Relaxed structures from a DFT study of an adlayer of atomic I on Si-terminated MnP-type RhSi(011) (axes b < a < c)

They can include metastable forms and reference structures, such as a clean host or a free molecule. Learned potentials proposed many of the starting structures, and made any amorphous part.

A slab (I6Rh48Si48), relaxed in rev-vdW-DF2 with the first 48 atoms held:
102
Lattice="13.2151 0 0 -5.5688 11.9845 0 0 0 22.5" pbc="T T F"
Si 12.645 1.027 6
Si 5.431 1.414 6
Si 7.949 4.023 6
Si 0.735 4.41 6
Si 3.253 7.019 6
Si 9.255 7.406 6
Si -1.443 10.016 6
Si 4.559 10.403 6
Rh 10.353 0.718 6.726
Rh 1.421 2.201 6.726
Rh 5.657 3.714 6.726
Rh 9.94 5.197 6.726
Rh 0.961 6.71 6.726
Rh 5.244 8.194 6.726
Rh -3.735 9.707 6.726
Rh 0.548 11.19 6.726
Rh 3.475 0.243 6.992
Rh 7.711 1.756 6.992
Rh -1.221 3.239 6.992
Rh 3.015 4.752 6.992
Rh 7.298 6.235 6.992
Rh -1.681 7.748 6.992
Rh 2.602 9.231 6.992
Rh 6.838 10.744 6.992
Si 3.701 2.543 7.718
Si 9.702 2.93 7.718
Si -0.995 5.539 7.718
Si 5.006 5.926 7.718
Si 7.524 8.535 7.718
Si 0.31 8.922 7.718
Si 2.828 11.531 7.718
Si -4.386 11.918 7.718
Si 0.161 2.173 8.795
Si 6.162 2.559 8.795
Si 8.68 5.169 8.795
Si 1.466 5.556 8.795
Si 3.984 8.165 8.795
Si -3.23 8.552 8.795
Si -0.712 11.161 8.795
Si 5.289 11.548 8.795
Rh 6.848 0.35 9.521
Rh 11.084 1.863 9.521
Rh 2.152 3.346 9.521
Rh 6.388 4.859 9.521
Rh -2.544 6.343 9.521
Rh 1.692 7.856 9.521
Rh 5.975 9.339 9.521
Rh -3.004 10.852 9.521
Rh 4.225 1.396 9.716
Rh 8.047 7.388 9.716
Rh 8.448 2.946 9.754
Rh -0.471 4.398 9.765
Rh 3.754 5.925 9.753
Rh -0.945 8.937 9.752
Rh 3.352 10.39 9.765
Rh 7.577 11.917 9.752
Si 9.079 0.727 10.488
Si 1.928 1.085 10.491
Si 4.428 3.705 10.499
Si 10.44 4.103 10.499
Si -0.312 6.72 10.487
Si 5.751 7.077 10.492
Si 8.252 9.697 10.498
Si 1.048 10.095 10.499
Si 11.671 0.748 11.602
Si 0.951 3.45 11.64
Si 2.28 6.74 11.603
Si 4.773 9.442 11.64
Si 5.617 0.428 11.653
Si 6.936 3.792 11.71
Si 9.438 6.421 11.651
Si -2.456 9.784 11.71
Rh 3.284 0.17 12.217
Rh 7.107 6.161 12.218
Rh 7.682 1.568 12.276
Rh -1.349 3.146 12.256
Rh 3.004 4.54 12.263
Rh -1.711 7.559 12.274
Rh 2.473 9.137 12.256
Rh 6.826 10.532 12.262
Rh 0.658 1.128 12.541
Rh 4.994 2.606 12.473
Rh 9.185 4.11 12.495
Rh 0.303 5.63 12.474
Rh 4.482 7.12 12.542
Rh 8.817 8.599 12.473
Rh -0.206 10.103 12.494
Rh 4.126 11.622 12.473
Si 9.892 1.922 13.071
Si 2.709 2.315 13.082
Si 0.499 7.915 13.069
Si 6.533 8.308 13.082
Si -2.019 5.354 13.154
Si 1.803 11.346 13.155
Si 5.223 4.925 13.275
Si -4.168 10.918 13.273
I -0.852 2.049 14.735
I 2.98 8.043 14.735
I 9.73 5.108 15.259
I 0.352 11.105 15.267
I 5.577 4.502 15.718
I -3.812 10.491 15.714

A slab (I6Rh48Si48), relaxed in rev-vdW-DF2 with the first 48 atoms held:
102
Lattice="13.2151 0 0 -5.5688 11.9845 0 0 0 22.5" pbc="T T F"
Si 12.645 1.027 6
Si 5.431 1.414 6
Si 7.949 4.023 6
Si 0.735 4.41 6
Si 3.253 7.019 6
Si 9.255 7.406 6
Si -1.443 10.016 6
Si 4.559 10.403 6
Rh 10.353 0.718 6.726
Rh 1.421 2.201 6.726
Rh 5.657 3.714 6.726
Rh 9.94 5.197 6.726
Rh 0.961 6.71 6.726
Rh 5.244 8.194 6.726
Rh -3.735 9.707 6.726
Rh 0.548 11.19 6.726
Rh 3.475 0.243 6.992
Rh 7.711 1.756 6.992
Rh -1.221 3.239 6.992
Rh 3.015 4.752 6.992
Rh 7.298 6.235 6.992
Rh -1.681 7.748 6.992
Rh 2.602 9.231 6.992
Rh 6.838 10.744 6.992
Si 3.701 2.543 7.718
Si 9.702 2.93 7.718
Si -0.995 5.539 7.718
Si 5.006 5.926 7.718
Si 7.524 8.535 7.718
Si 0.31 8.922 7.718
Si 2.828 11.531 7.718
Si -4.386 11.918 7.718
Si 0.161 2.173 8.795
Si 6.162 2.559 8.795
Si 8.68 5.169 8.795
Si 1.466 5.556 8.795
Si 3.984 8.165 8.795
Si -3.23 8.552 8.795
Si -0.712 11.161 8.795
Si 5.289 11.548 8.795
Rh 6.848 0.35 9.521
Rh 11.084 1.863 9.521
Rh 2.152 3.346 9.521
Rh 6.388 4.859 9.521
Rh -2.544 6.343 9.521
Rh 1.692 7.856 9.521
Rh 5.975 9.339 9.521
Rh -3.004 10.852 9.521
Rh 4.227 1.39 9.715
Rh -0.459 4.399 9.721
Rh 3.741 5.925 9.724
Rh 8.05 7.383 9.715
Rh 3.364 10.391 9.721
Rh 7.565 11.918 9.724
Rh 8.453 2.959 9.776
Rh -0.939 8.952 9.776
Si 9.105 0.725 10.507
Si 1.929 1.073 10.48
Si 4.423 3.71 10.473
Si 10.473 4.084 10.489
Si -0.288 6.717 10.507
Si 5.752 7.065 10.48
Si 8.246 9.702 10.473
Si 1.082 10.076 10.489
Si 5.633 0.415 11.645
Si 9.457 6.407 11.645
Si 11.634 0.795 11.695
Si 0.891 3.428 11.675
Si 6.93 3.768 11.709
Si 2.242 6.787 11.695
Si 4.713 9.42 11.675
Si -2.462 9.76 11.709
Rh 3.295 0.15 12.216
Rh -1.409 3.155 12.214
Rh 2.991 4.544 12.205
Rh 7.119 6.143 12.215
Rh 2.413 9.147 12.215
Rh 6.814 10.537 12.205
Rh 7.69 1.544 12.27
Rh -1.702 7.537 12.271
Rh 4.98 2.593 12.445
Rh 8.803 8.586 12.445
Rh 0.678 1.123 12.465
Rh 9.158 4.099 12.471
Rh 0.292 5.598 12.466
Rh 4.501 7.115 12.465
Rh -0.234 10.091 12.471
Rh 4.115 11.59 12.466
Si 2.679 2.312 13.052
Si 6.502 8.305 13.052
Si 5.185 4.916 13.232
Si -1.999 5.31 13.168
Si -4.208 10.908 13.231
Si 1.825 11.302 13.166
Si 9.922 1.924 13.252
Si 0.53 7.915 13.254
I 9.475 5.193 15.108
I 0.081 11.186 15.105
I 10.358 1.215 15.617
I 0.972 7.211 15.618
I 5.43 4.617 15.697
I -3.963 10.609 15.697

A slab (I6Rh48Si48), relaxed in rev-vdW-DF2 with the first 48 atoms held:
102
Lattice="13.2151 0 0 -5.5688 11.9845 0 0 0 22.5" pbc="T T F"
Si 12.645 1.027 6
Si 5.431 1.414 6
Si 7.949 4.023 6
Si 0.735 4.41 6
Si 3.253 7.019 6
Si 9.255 7.406 6
Si -1.443 10.016 6
Si 4.559 10.403 6
Rh 10.353 0.718 6.726
Rh 1.421 2.201 6.726
Rh 5.657 3.714 6.726
Rh 9.94 5.197 6.726
Rh 0.961 6.71 6.726
Rh 5.244 8.194 6.726
Rh -3.735 9.707 6.726
Rh 0.548 11.19 6.726
Rh 3.475 0.243 6.992
Rh 7.711 1.756 6.992
Rh -1.221 3.239 6.992
Rh 3.015 4.752 6.992
Rh 7.298 6.235 6.992
Rh -1.681 7.748 6.992
Rh 2.602 9.231 6.992
Rh 6.838 10.744 6.992
Si 3.701 2.543 7.718
Si 9.702 2.93 7.718
Si -0.995 5.539 7.718
Si 5.006 5.926 7.718
Si 7.524 8.535 7.718
Si 0.31 8.922 7.718
Si 2.828 11.531 7.718
Si -4.386 11.918 7.718
Si 0.161 2.173 8.795
Si 6.162 2.559 8.795
Si 8.68 5.169 8.795
Si 1.466 5.556 8.795
Si 3.984 8.165 8.795
Si -3.23 8.552 8.795
Si -0.712 11.161 8.795
Si 5.289 11.548 8.795
Rh 6.848 0.35 9.521
Rh 11.084 1.863 9.521
Rh 2.152 3.346 9.521
Rh 6.388 4.859 9.521
Rh -2.544 6.343 9.521
Rh 1.692 7.856 9.521
Rh 5.975 9.339 9.521
Rh -3.004 10.852 9.521
Rh 4.235 1.394 9.713
Rh 8.437 2.926 9.715
Rh -0.466 4.394 9.737
Rh 8.05 7.388 9.715
Rh -0.953 8.921 9.71
Rh 3.755 5.932 9.754
Rh 3.352 10.389 9.777
Rh 7.566 11.901 9.759
Si 9.123 0.718 10.491
Si 1.951 1.077 10.475
Si 4.428 3.704 10.494
Si 10.451 4.082 10.488
Si -0.299 6.708 10.461
Si 5.757 7.062 10.487
Si 8.265 9.691 10.501
Si 1.045 10.078 10.506
Si 11.705 0.825 11.64
Si 2.267 6.74 11.601
Si 4.75 9.423 11.601
Si 5.665 0.421 11.693
Si 0.928 3.44 11.68
Si 6.96 3.79 11.688
Si 9.447 6.422 11.692
Si -2.42 9.797 11.689
Rh 3.342 0.172 12.217
Rh 7.737 1.576 12.223
Rh 7.114 6.155 12.215
Rh -1.709 7.572 12.205
Rh -1.395 3.164 12.25
Rh 3.021 4.55 12.25
Rh 2.456 9.107 12.274
Rh 6.81 10.591 12.288
Rh 0.281 5.616 12.444
Rh 0.728 1.14 12.461
Rh 5.018 2.607 12.465
Rh 9.21 4.153 12.459
Rh 8.811 8.618 12.482
Rh -0.159 10.118 12.487
Rh 4.139 11.581 12.541
Rh 4.496 7.136 12.555
Si 9.924 1.963 13.064
Si 2.722 2.322 13.075
Si 0.483 7.899 13.09
Si 6.546 8.282 13.079
Si -2.014 5.339 13.246
Si -4.102 10.925 13.238
Si 5.254 4.917 13.27
Si 1.824 11.35 13.264
I 2.853 7.893 14.744
I 5.593 10.751 14.759
I 5.693 4.521 15.694
I -2.365 5.562 15.7
I -3.612 10.605 15.666
I 1.204 11.596 15.674

A slab (I10Rh48Si48), relaxed in rev-vdW-DF2 with the first 48 atoms held:
106
Lattice="13.2151 0 0 -5.5688 11.9845 0 0 0 22.5" pbc="T T F"
Si 12.645 1.027 6
Si 5.431 1.414 6
Si 7.949 4.023 6
Si 0.735 4.41 6
Si 3.253 7.019 6
Si 9.255 7.406 6
Si -1.443 10.016 6
Si 4.559 10.403 6
Rh 10.353 0.718 6.726
Rh 1.421 2.201 6.726
Rh 5.657 3.714 6.726
Rh 9.94 5.197 6.726
Rh 0.961 6.71 6.726
Rh 5.244 8.194 6.726
Rh -3.735 9.707 6.726
Rh 0.548 11.19 6.726
Rh 3.475 0.243 6.992
Rh 7.711 1.756 6.992
Rh -1.221 3.239 6.992
Rh 3.015 4.752 6.992
Rh 7.298 6.235 6.992
Rh -1.681 7.748 6.992
Rh 2.602 9.231 6.992
Rh 6.838 10.744 6.992
Si 3.701 2.543 7.718
Si 9.702 2.93 7.718
Si -0.995 5.539 7.718
Si 5.006 5.926 7.718
Si 7.524 8.535 7.718
Si 0.31 8.922 7.718
Si 2.828 11.531 7.718
Si -4.386 11.918 7.718
Si 0.161 2.173 8.795
Si 6.162 2.559 8.795
Si 8.68 5.169 8.795
Si 1.466 5.556 8.795
Si 3.984 8.165 8.795
Si -3.23 8.552 8.795
Si -0.712 11.161 8.795
Si 5.289 11.548 8.795
Rh 6.848 0.35 9.521
Rh 11.084 1.863 9.521
Rh 2.152 3.346 9.521
Rh 6.388 4.859 9.521
Rh -2.544 6.343 9.521
Rh 1.692 7.856 9.521
Rh 5.975 9.339 9.521
Rh -3.004 10.852 9.521
Rh -0.463 4.396 9.721
Rh 3.745 5.93 9.708
Rh 3.357 10.38 9.746
Rh 4.223 1.41 9.795
Rh 8.455 2.929 9.797
Rh 8.051 7.412 9.786
Rh -0.93 8.928 9.787
Rh 7.561 11.905 9.761
Si 9.152 0.69 10.538
Si 1.909 1.097 10.533
Si 4.397 3.725 10.477
Si 10.482 4.06 10.486
Si -0.238 6.696 10.495
Si 5.731 7.103 10.498
Si 1.103 10.031 10.549
Si 8.194 9.718 10.564
Si 5.641 0.44 11.57
Si 6.957 3.795 11.575
Si 9.465 6.432 11.575
Si -2.4 9.805 11.571
Si 11.668 0.814 11.676
Si 0.938 3.417 11.701
Si 2.281 6.835 11.675
Si 4.824 9.462 11.674
Rh -1.387 3.16 12.244
Rh 3.008 4.591 12.207
Rh 3.359 0.155 12.326
Rh 7.684 1.606 12.304
Rh 7.166 6.152 12.25
Rh -1.707 7.6 12.265
Rh 2.498 9.188 12.367
Rh 6.842 10.608 12.421
Rh 0.734 1.154 12.546
Rh 5.011 2.615 12.523
Rh 9.192 4.158 12.502
Rh 0.298 5.623 12.48
Rh 4.548 7.163 12.494
Rh 8.86 8.614 12.567
Rh -0.16 10.158 12.587
Rh 4.146 11.655 12.565
Si 5.186 4.954 13.095
Si -1.975 5.295 13.103
Si 0.592 7.929 13.249
Si -4.086 10.899 13.213
Si 1.799 11.375 13.202
Si 9.977 1.977 13.322
Si 2.689 2.409 13.306
Si 6.529 8.344 13.307
I 6.4 1.602 14.744
I 7.607 5.004 14.692
I -2.852 7.436 14.748
I -1.717 10.971 14.788
I 7.522 11.878 15.022
I 3.295 10.345 15.051
I 0.977 7.087 15.595
I 10.245 2.149 15.842
I 2.494 2.882 15.767
I 6.203 8.265 15.828

A slab (I10Rh48Si48), relaxed in rev-vdW-DF2 with the first 48 atoms held:
106
Lattice="13.2151 0 0 -5.5688 11.9845 0 0 0 22.5" pbc="T T F"
Si 12.645 1.027 6
Si 5.431 1.414 6
Si 7.949 4.023 6
Si 0.735 4.41 6
Si 3.253 7.019 6
Si 9.255 7.406 6
Si -1.443 10.016 6
Si 4.559 10.403 6
Rh 10.353 0.718 6.726
Rh 1.421 2.201 6.726
Rh 5.657 3.714 6.726
Rh 9.94 5.197 6.726
Rh 0.961 6.71 6.726
Rh 5.244 8.194 6.726
Rh -3.735 9.707 6.726
Rh 0.548 11.19 6.726
Rh 3.475 0.243 6.992
Rh 7.711 1.756 6.992
Rh -1.221 3.239 6.992
Rh 3.015 4.752 6.992
Rh 7.298 6.235 6.992
Rh -1.681 7.748 6.992
Rh 2.602 9.231 6.992
Rh 6.838 10.744 6.992
Si 3.701 2.543 7.718
Si 9.702 2.93 7.718
Si -0.995 5.539 7.718
Si 5.006 5.926 7.718
Si 7.524 8.535 7.718
Si 0.31 8.922 7.718
Si 2.828 11.531 7.718
Si -4.386 11.918 7.718
Si 0.161 2.173 8.795
Si 6.162 2.559 8.795
Si 8.68 5.169 8.795
Si 1.466 5.556 8.795
Si 3.984 8.165 8.795
Si -3.23 8.552 8.795
Si -0.712 11.161 8.795
Si 5.289 11.548 8.795
Rh 6.848 0.35 9.521
Rh 11.084 1.863 9.521
Rh 2.152 3.346 9.521
Rh 6.388 4.859 9.521
Rh -2.544 6.343 9.521
Rh 1.692 7.856 9.521
Rh 5.975 9.339 9.521
Rh -3.004 10.852 9.521
Rh 4.24 1.397 9.75
Rh -0.953 8.929 9.709
Rh 8.436 2.925 9.751
Rh -0.49 4.387 9.774
Rh 3.765 5.941 9.761
Rh 8.048 7.387 9.765
Rh 3.352 10.406 9.786
Rh 7.583 11.924 9.8
Si 9.071 0.734 10.546
Si 1.973 1.073 10.512
Si 4.439 3.719 10.497
Si 10.423 4.088 10.537
Si -0.311 6.723 10.457
Si 5.776 7.047 10.527
Si 8.263 9.702 10.522
Si 1.039 10.087 10.498
Si 11.679 0.814 11.594
Si 0.938 3.467 11.601
Si 2.258 6.752 11.581
Si 4.747 9.442 11.568
Si 5.685 0.433 11.657
Si 6.951 3.82 11.675
Si 9.447 6.43 11.654
Si -2.451 9.817 11.698
Rh 3.004 4.564 12.233
Rh -1.719 7.594 12.205
Rh 3.352 0.165 12.335
Rh 2.458 9.118 12.263
Rh 6.785 10.595 12.324
Rh 7.71 1.613 12.357
Rh -1.341 3.158 12.355
Rh 0.285 5.634 12.429
Rh 7.133 6.134 12.37
Rh 0.694 1.136 12.514
Rh 5.024 2.63 12.483
Rh 4.489 7.144 12.538
Rh 8.793 8.632 12.513
Rh -0.16 10.136 12.486
Rh 9.24 4.182 12.553
Rh 4.143 11.62 12.582
Si 2.661 2.42 13.127
Si 0.475 7.917 13.082
Si 9.94 1.953 13.167
Si 6.451 8.359 13.164
Si 5.169 4.927 13.333
Si -1.995 5.403 13.274
Si -4.144 10.93 13.33
Si 1.823 11.328 13.294
I 2.833 7.835 14.705
I -0.437 2.202 14.773
I 5.513 10.617 14.775
I 4.182 1.264 14.871
I 8.015 7.178 14.907
I 8.578 2.892 15.158
I -1.774 5.796 15.761
I -3.887 10.679 15.843
I 1.465 11.232 15.81
I 5.167 4.822 15.876

A slab (I12Rh48Si48), relaxed in rev-vdW-DF2 with the first 48 atoms held:
108
Lattice="13.2151 0 0 -5.5688 11.9845 0 0 0 22.5" pbc="T T F"
Si 12.645 1.027 6
Si 5.431 1.414 6
Si 7.949 4.023 6
Si 0.735 4.41 6
Si 3.253 7.019 6
Si 9.255 7.406 6
Si -1.443 10.016 6
Si 4.559 10.403 6
Rh 10.353 0.718 6.726
Rh 1.421 2.201 6.726
Rh 5.657 3.714 6.726
Rh 9.94 5.197 6.726
Rh 0.961 6.71 6.726
Rh 5.244 8.194 6.726
Rh -3.735 9.707 6.726
Rh 0.548 11.19 6.726
Rh 3.475 0.243 6.992
Rh 7.711 1.756 6.992
Rh -1.221 3.239 6.992
Rh 3.015 4.752 6.992
Rh 7.298 6.235 6.992
Rh -1.681 7.748 6.992
Rh 2.602 9.231 6.992
Rh 6.838 10.744 6.992
Si 3.701 2.543 7.718
Si 9.702 2.93 7.718
Si -0.995 5.539 7.718
Si 5.006 5.926 7.718
Si 7.524 8.535 7.718
Si 0.31 8.922 7.718
Si 2.828 11.531 7.718
Si -4.386 11.918 7.718
Si 0.161 2.173 8.795
Si 6.162 2.559 8.795
Si 8.68 5.169 8.795
Si 1.466 5.556 8.795
Si 3.984 8.165 8.795
Si -3.23 8.552 8.795
Si -0.712 11.161 8.795
Si 5.289 11.548 8.795
Rh 6.848 0.35 9.521
Rh 11.084 1.863 9.521
Rh 2.152 3.346 9.521
Rh 6.388 4.859 9.521
Rh -2.544 6.343 9.521
Rh 1.692 7.856 9.521
Rh 5.975 9.339 9.521
Rh -3.004 10.852 9.521
Rh 4.232 1.394 9.757
Rh 8.436 2.928 9.757
Rh -0.469 4.417 9.798
Rh 3.768 5.93 9.798
Rh 8.055 7.386 9.757
Rh -0.956 8.92 9.757
Rh 3.354 10.41 9.798
Rh 7.591 11.922 9.798
Si 9.064 0.739 10.54
Si 1.983 1.041 10.54
Si 4.461 3.697 10.524
Si 10.429 4.106 10.523
Si -0.328 6.731 10.54
Si 5.806 7.033 10.54
Si 8.284 9.69 10.524
Si 1.037 10.098 10.523
Si 11.679 0.809 11.558
Si 0.945 3.442 11.559
Si 2.287 6.802 11.558
Si 4.768 9.434 11.559
Si 5.685 0.448 11.665
Si 6.967 3.846 11.665
Si 9.508 6.441 11.665
Si -2.425 9.838 11.665
Rh -1.338 3.153 12.296
Rh 2.987 4.609 12.297
Rh 2.485 9.146 12.296
Rh 6.81 10.601 12.297
Rh 3.362 0.174 12.384
Rh 7.698 1.624 12.385
Rh 7.185 6.167 12.384
Rh -1.694 7.616 12.385
Rh 0.703 1.168 12.55
Rh 5.018 2.668 12.54
Rh 9.261 4.176 12.54
Rh 4.526 7.16 12.55
Rh 8.841 8.66 12.54
Rh -0.131 10.168 12.54
Rh 0.327 5.624 12.55
Rh 4.15 11.616 12.55
Si 9.988 1.927 13.177
Si 2.671 2.379 13.176
Si 0.596 7.919 13.177
Si 6.495 8.371 13.176
Si 5.262 4.956 13.345
Si -1.982 5.362 13.345
Si -4.13 10.948 13.345
Si 1.841 11.354 13.345
I -0.848 1.967 14.735
I 1.704 4.555 14.735
I 2.976 7.959 14.735
I 5.527 10.547 14.735
I 4.264 1.302 14.959
I 8.339 2.916 14.958
I 8.087 7.294 14.959
I -1.053 8.908 14.958
I 5.325 4.918 15.91
I -2.043 5.402 15.91
I -4.067 10.911 15.91
I 1.78 11.394 15.91

A slab (I12Rh48Si48), relaxed in rev-vdW-DF2 with the first 48 atoms held:
108
Lattice="13.2151 0 0 -5.5688 11.9845 0 0 0 22.5" pbc="T T F"
Si 12.645 1.027 6
Si 5.431 1.414 6
Si 7.949 4.023 6
Si 0.735 4.41 6
Si 3.253 7.019 6
Si 9.255 7.406 6
Si -1.443 10.016 6
Si 4.559 10.403 6
Rh 10.353 0.718 6.726
Rh 1.421 2.201 6.726
Rh 5.657 3.714 6.726
Rh 9.94 5.197 6.726
Rh 0.961 6.71 6.726
Rh 5.244 8.194 6.726
Rh -3.735 9.707 6.726
Rh 0.548 11.19 6.726
Rh 3.475 0.243 6.992
Rh 7.711 1.756 6.992
Rh -1.221 3.239 6.992
Rh 3.015 4.752 6.992
Rh 7.298 6.235 6.992
Rh -1.681 7.748 6.992
Rh 2.602 9.231 6.992
Rh 6.838 10.744 6.992
Si 3.701 2.543 7.718
Si 9.702 2.93 7.718
Si -0.995 5.539 7.718
Si 5.006 5.926 7.718
Si 7.524 8.535 7.718
Si 0.31 8.922 7.718
Si 2.828 11.531 7.718
Si -4.386 11.918 7.718
Si 0.161 2.173 8.795
Si 6.162 2.559 8.795
Si 8.68 5.169 8.795
Si 1.466 5.556 8.795
Si 3.984 8.165 8.795
Si -3.23 8.552 8.795
Si -0.712 11.161 8.795
Si 5.289 11.548 8.795
Rh 6.848 0.35 9.521
Rh 11.084 1.863 9.521
Rh 2.152 3.346 9.521
Rh 6.388 4.859 9.521
Rh -2.544 6.343 9.521
Rh 1.692 7.856 9.521
Rh 5.975 9.339 9.521
Rh -3.004 10.852 9.521
Rh 4.244 1.414 9.741
Rh 8.439 2.918 9.772
Rh -0.477 4.407 9.802
Rh 3.767 5.939 9.774
Rh 8.061 7.387 9.752
Rh -0.952 8.917 9.763
Rh 3.349 10.4 9.783
Rh 7.58 11.928 9.812
Si 1.975 1.056 10.466
Si 4.458 3.722 10.453
Si 10.437 4.083 10.542
Si -0.323 6.724 10.548
Si 5.814 7.04 10.526
Si 8.275 9.691 10.531
Si 1.054 10.073 10.527
Si 9.093 0.714 10.551
Si 5.609 0.356 11.609
Si 11.613 0.823 11.614
Si 0.913 3.416 11.563
Si 2.29 6.786 11.55
Si 4.773 9.463 11.564
Si 6.99 3.859 11.66
Si 9.529 6.467 11.681
Si -2.425 9.804 11.663
Rh 3.3 0.156 12.242
Rh 2.991 4.582 12.213
Rh 7.613 1.577 12.288
Rh 2.5 9.115 12.297
Rh 6.79 10.604 12.317
Rh -1.368 3.129 12.351
Rh 7.201 6.166 12.379
Rh -1.67 7.614 12.397
Rh 0.673 1.139 12.478
Rh 4.971 2.617 12.481
Rh 9.248 4.173 12.534
Rh 0.35 5.604 12.535
Rh 4.541 7.14 12.525
Rh 8.836 8.658 12.549
Rh -0.115 10.145 12.55
Rh 4.11 11.644 12.617
Si 2.699 2.303 13.078
Si 0.619 7.882 13.202
Si 6.492 8.365 13.179
Si 5.26 4.952 13.307
Si -1.957 5.348 13.346
Si -4.103 10.956 13.324
Si 9.804 1.978 13.368
Si 1.846 11.241 13.465
I 6.023 1.62 14.655
I -0.618 1.903 14.697
I 1.904 4.39 14.7
I 3.043 7.836 14.704
I 5.56 10.54 14.759
I 8.139 7.339 14.973
I -0.991 8.964 14.951
I 9.273 2.481 15.821
I 5.418 4.963 15.874
I -1.836 5.519 15.885
I -3.811 11.092 15.861
I 2.043 10.944 16.112

A slab (I13Rh48Si48), relaxed in rev-vdW-DF2 with the first 48 atoms held:
109
Lattice="13.2151 0 0 -5.5688 11.9845 0 0 0 22.5" pbc="T T F"
Si 12.645 1.027 6
Si 5.431 1.414 6
Si 7.949 4.023 6
Si 0.735 4.41 6
Si 3.253 7.019 6
Si 9.255 7.406 6
Si -1.443 10.016 6
Si 4.559 10.403 6
Rh 10.353 0.718 6.726
Rh 1.421 2.201 6.726
Rh 5.657 3.714 6.726
Rh 9.94 5.197 6.726
Rh 0.961 6.71 6.726
Rh 5.244 8.194 6.726
Rh -3.735 9.707 6.726
Rh 0.548 11.19 6.726
Rh 3.475 0.243 6.992
Rh 7.711 1.756 6.992
Rh -1.221 3.239 6.992
Rh 3.015 4.752 6.992
Rh 7.298 6.235 6.992
Rh -1.681 7.748 6.992
Rh 2.602 9.231 6.992
Rh 6.838 10.744 6.992
Si 3.701 2.543 7.718
Si 9.702 2.93 7.718
Si -0.995 5.539 7.718
Si 5.006 5.926 7.718
Si 7.524 8.535 7.718
Si 0.31 8.922 7.718
Si 2.828 11.531 7.718
Si -4.386 11.918 7.718
Si 0.161 2.173 8.795
Si 6.162 2.559 8.795
Si 8.68 5.169 8.795
Si 1.466 5.556 8.795
Si 3.984 8.165 8.795
Si -3.23 8.552 8.795
Si -0.712 11.161 8.795
Si 5.289 11.548 8.795
Rh 6.848 0.35 9.521
Rh 11.084 1.863 9.521
Rh 2.152 3.346 9.521
Rh 6.388 4.859 9.521
Rh -2.544 6.343 9.521
Rh 1.692 7.856 9.521
Rh 5.975 9.339 9.521
Rh -3.004 10.852 9.521
Rh 4.233 1.404 9.823
Rh 8.455 2.926 9.795
Rh -0.465 4.387 9.761
Rh 3.739 5.922 9.755
Rh 8.046 7.402 9.768
Rh -0.938 8.934 9.803
Rh 3.375 10.413 9.762
Rh 7.569 11.9 9.762
Si 9.124 0.725 10.502
Si 1.94 1.054 10.537
Si 4.386 3.728 10.488
Si 10.491 4.047 10.513
Si -0.258 6.702 10.502
Si 5.747 7.088 10.481
Si 8.236 9.701 10.527
Si 1.107 10.059 10.48
Si 6.973 3.731 11.543
Si 9.45 6.447 11.546
Si 5.658 0.361 11.617
Si 11.663 0.829 11.619
Si 2.229 6.751 11.64
Si -2.446 9.803 11.618
Si 0.951 3.391 11.653
Si 4.742 9.348 11.651
Rh 7.165 6.111 12.238
Rh 2.424 9.064 12.202
Rh 7.648 1.546 12.341
Rh 2.959 4.552 12.32
Rh -1.726 7.585 12.285
Rh 6.776 10.559 12.315
Rh 3.345 0.084 12.396
Rh -1.378 3.104 12.364
Rh 0.715 1.122 12.5
Rh 4.991 2.58 12.491
Rh 9.203 4.161 12.505
Rh 0.27 5.584 12.482
Rh 4.531 7.101 12.47
Rh -0.144 10.099 12.509
Rh 4.117 11.554 12.466
Rh 8.818 8.607 12.569
Si 5.275 4.875 13.104
Si -2.06 5.36 13.155
Si 2.698 2.298 13.33
Si 0.577 7.884 13.319
Si 6.512 8.256 13.319
Si 9.877 1.977 13.353
Si -4.231 10.905 13.365
Si 1.956 11.078 13.408
I 5.714 11.436 14.618
I 6.279 1.794 14.683
I 7.701 5.008 14.672
I -2.968 7.576 14.727
I -1.325 10.911 14.728
I 3.559 5.791 14.824
I -0.471 4.152 14.861
I 2.593 2.402 15.879
I 0.606 7.573 15.878
I 6.191 8.117 15.872
I 2.271 10.829 15.944
I 9.776 2.272 15.974
I -4.465 10.902 15.984
